Relaxed surfaces of NbGa2 (Cmcm)

Miller indices refer to the conventional cell with roughly a = 3.8 Å, b = 13.4 Å, c = 3.8 Å. A slab's termination, or an adsorbate's site, needn't be the most stable one. Unless it was free, the lattice is the bulk crystal's, which may come from another functional.

A (010) slab (8 Ga and 4 Nb atoms), relaxed in RPBE:
12
Lattice="3.7884 0 0 0 3.8535 0 0 0 26.763" pbc="T T F"
Ga 0.947 0 7.314
Nb 2.841 1.927 7.765
Ga 2.841 0 9.886
Ga 0.947 1.927 9.866
Nb 0.947 0 12.136
Ga 2.841 1.927 12.412
Ga 0.947 1.927 14.351
Nb 2.841 0 14.627
Ga 0.947 0 16.877
Ga 2.841 1.927 16.897
Nb 0.947 1.927 18.999
Ga 2.841 0 19.449

A (010) slab with H added as an adsorbate (16 Ga, 1 H and 8 Nb atoms), relaxed in RPBE with the first 16 atoms held:
25
Lattice="3.7884 3.8535 0 -3.7884 3.8535 0 0 0 26.763" pbc="T T F"
Ga -2.841 3.854 6.064
Ga 0.947 3.854 6.064
Nb -0.947 1.927 6.515
Nb -0.947 5.78 6.515
Ga 0.947 1.927 8.616
Ga -0.947 3.854 8.636
Ga 2.841 3.854 8.636
Ga 0.947 5.78 8.616
Nb -2.841 3.854 10.886
Nb 0.947 3.854 10.886
Ga -0.947 1.927 11.162
Ga -0.947 5.78 11.162
Ga 0.947 1.927 13.101
Ga 0.947 5.78 13.101
Nb -0.947 3.854 13.377
Nb 2.841 3.854 13.377
Ga -0.948 1.931 15.628
Ga -2.845 3.854 15.598
Ga 0.95 3.854 15.592
Ga -0.948 5.776 15.628
Nb 0.946 1.836 17.756
Nb 0.946 5.871 17.756
Ga -0.792 3.854 18.18
Ga 2.695 3.854 18.175
H -2.801 3.854 18.637

A (010) slab with H added as an adsorbate (16 Ga, 1 H and 8 Nb atoms), relaxed in RPBE with the first 16 atoms held:
25
Lattice="3.7884 3.8535 0 -3.7884 3.8535 0 0 0 26.763" pbc="T T F"
Ga -2.841 3.854 6.064
Ga 0.947 3.854 6.064
Nb -0.947 1.927 6.515
Nb -0.947 5.78 6.515
Ga 0.947 1.927 8.616
Ga -0.947 3.854 8.636
Ga 2.841 3.854 8.636
Ga 0.947 5.78 8.616
Nb -2.841 3.854 10.886
Nb 0.947 3.854 10.886
Ga -0.947 1.927 11.162
Ga -0.947 5.78 11.162
Ga 0.947 1.927 13.101
Ga 0.947 5.78 13.101
Nb -0.947 3.854 13.377
Nb 2.841 3.854 13.377
Ga -0.964 1.919 15.61
Ga -2.85 3.862 15.625
Ga 0.952 3.871 15.607
Ga -0.956 5.779 15.643
Nb 0.98 5.753 17.712
Nb 0.924 1.939 17.793
Ga 2.842 3.844 18.213
Ga -0.971 3.868 18.258
H -2.048 5.083 19.312

A (010) slab with H added as an adsorbate (16 Ga, 1 H and 8 Nb atoms), relaxed in RPBE with the first 16 atoms held:
25
Lattice="3.7884 3.8535 0 -3.7884 3.8535 0 0 0 26.763" pbc="T T F"
Ga -2.841 3.854 6.064
Ga 0.947 3.854 6.064
Nb -0.947 1.927 6.515
Nb -0.947 5.78 6.515
Ga 0.947 1.927 8.616
Ga -0.947 3.854 8.636
Ga 2.841 3.854 8.636
Ga 0.947 5.78 8.616
Nb -2.841 3.854 10.886
Nb 0.947 3.854 10.886
Ga -0.947 1.927 11.162
Ga -0.947 5.78 11.162
Ga 0.947 1.927 13.101
Ga 0.947 5.78 13.101
Nb -0.947 3.854 13.377
Nb 2.841 3.854 13.377
Ga 0.947 3.845 15.631
Ga -2.841 3.857 15.634
Ga -0.939 1.926 15.652
Ga -0.955 5.78 15.652
Nb 0.947 1.931 17.739
Nb 0.947 5.781 17.816
Ga -0.949 3.854 18.284
Ga 2.843 3.854 18.284
H 0.947 5.84 19.628

A (010) slab with N added as an adsorbate (16 Ga, 1 N and 8 Nb atoms), relaxed in RPBE with the first 16 atoms held:
25
Lattice="3.7884 3.8535 0 -3.7884 3.8535 0 0 0 26.763" pbc="T T F"
Ga -2.841 3.854 6.064
Ga 0.947 3.854 6.064
Nb -0.947 1.927 6.515
Nb -0.947 5.78 6.515
Ga 0.947 1.927 8.616
Ga -0.947 3.854 8.636
Ga 2.841 3.854 8.636
Ga 0.947 5.78 8.616
Nb -2.841 3.854 10.886
Nb 0.947 3.854 10.886
Ga -0.947 1.927 11.162
Ga -0.947 5.78 11.162
Ga 0.947 1.927 13.101
Ga 0.947 5.78 13.101
Nb -0.947 3.854 13.377
Nb 2.841 3.854 13.377
Ga -2.841 3.854 15.528
Ga -0.947 1.927 15.645
Ga 0.947 3.854 15.564
Ga -0.947 5.78 15.645
Nb 0.947 1.781 17.8
Nb 0.947 5.926 17.8
Ga -0.721 3.854 18.348
Ga 2.615 3.854 18.348
N -2.841 3.854 18.75

A (010) slab with N added as an adsorbate (16 Ga, 1 N and 8 Nb atoms), relaxed in RPBE with the first 16 atoms held:
25
Lattice="3.7884 3.8535 0 -3.7884 3.8535 0 0 0 26.763" pbc="T T F"
Ga -2.841 3.854 6.064
Ga 0.947 3.854 6.064
Nb -0.947 1.927 6.515
Nb -0.947 5.78 6.515
Ga 0.947 1.927 8.616
Ga -0.947 3.854 8.636
Ga 2.841 3.854 8.636
Ga 0.947 5.78 8.616
Nb -2.841 3.854 10.886
Nb 0.947 3.854 10.886
Ga -0.947 1.927 11.162
Ga -0.947 5.78 11.162
Ga 0.947 1.927 13.101
Ga 0.947 5.78 13.101
Nb -0.947 3.854 13.377
Nb 2.841 3.854 13.377
Ga -0.947 5.778 15.53
Ga -0.947 1.926 15.565
Ga -2.842 3.852 15.628
Ga 0.948 3.852 15.628
Nb 1.085 1.926 17.79
Nb 0.809 5.78 17.79
Ga -0.947 3.649 18.312
Ga 2.841 4.058 18.308
N -0.947 5.78 18.78

A (010) slab (16 Ga and 8 Nb atoms), relaxed in RPBE with the first 16 atoms held:
24
Lattice="3.7884 3.8535 0 -3.7884 3.8535 0 0 0 26.763" pbc="T T F"
Ga -2.841 3.854 6.064
Ga 0.947 3.854 6.064
Nb -0.947 1.927 6.515
Nb -0.947 5.78 6.515
Ga 0.947 1.927 8.616
Ga -0.947 3.854 8.636
Ga 2.841 3.854 8.636
Ga 0.947 5.78 8.616
Nb -2.841 3.854 10.886
Nb 0.947 3.854 10.886
Ga -0.947 1.927 11.162
Ga -0.947 5.78 11.162
Ga 0.947 1.927 13.101
Ga 0.947 5.78 13.101
Nb -0.947 3.854 13.377
Nb 2.841 3.854 13.377
Ga -0.947 1.927 15.635
Ga -2.841 3.853 15.623
Ga 0.947 3.853 15.623
Ga -0.947 5.78 15.641
Nb 0.944 1.927 17.741
Nb 0.95 5.78 17.741
Ga 2.841 3.85 18.209
Ga -0.947 3.857 18.209
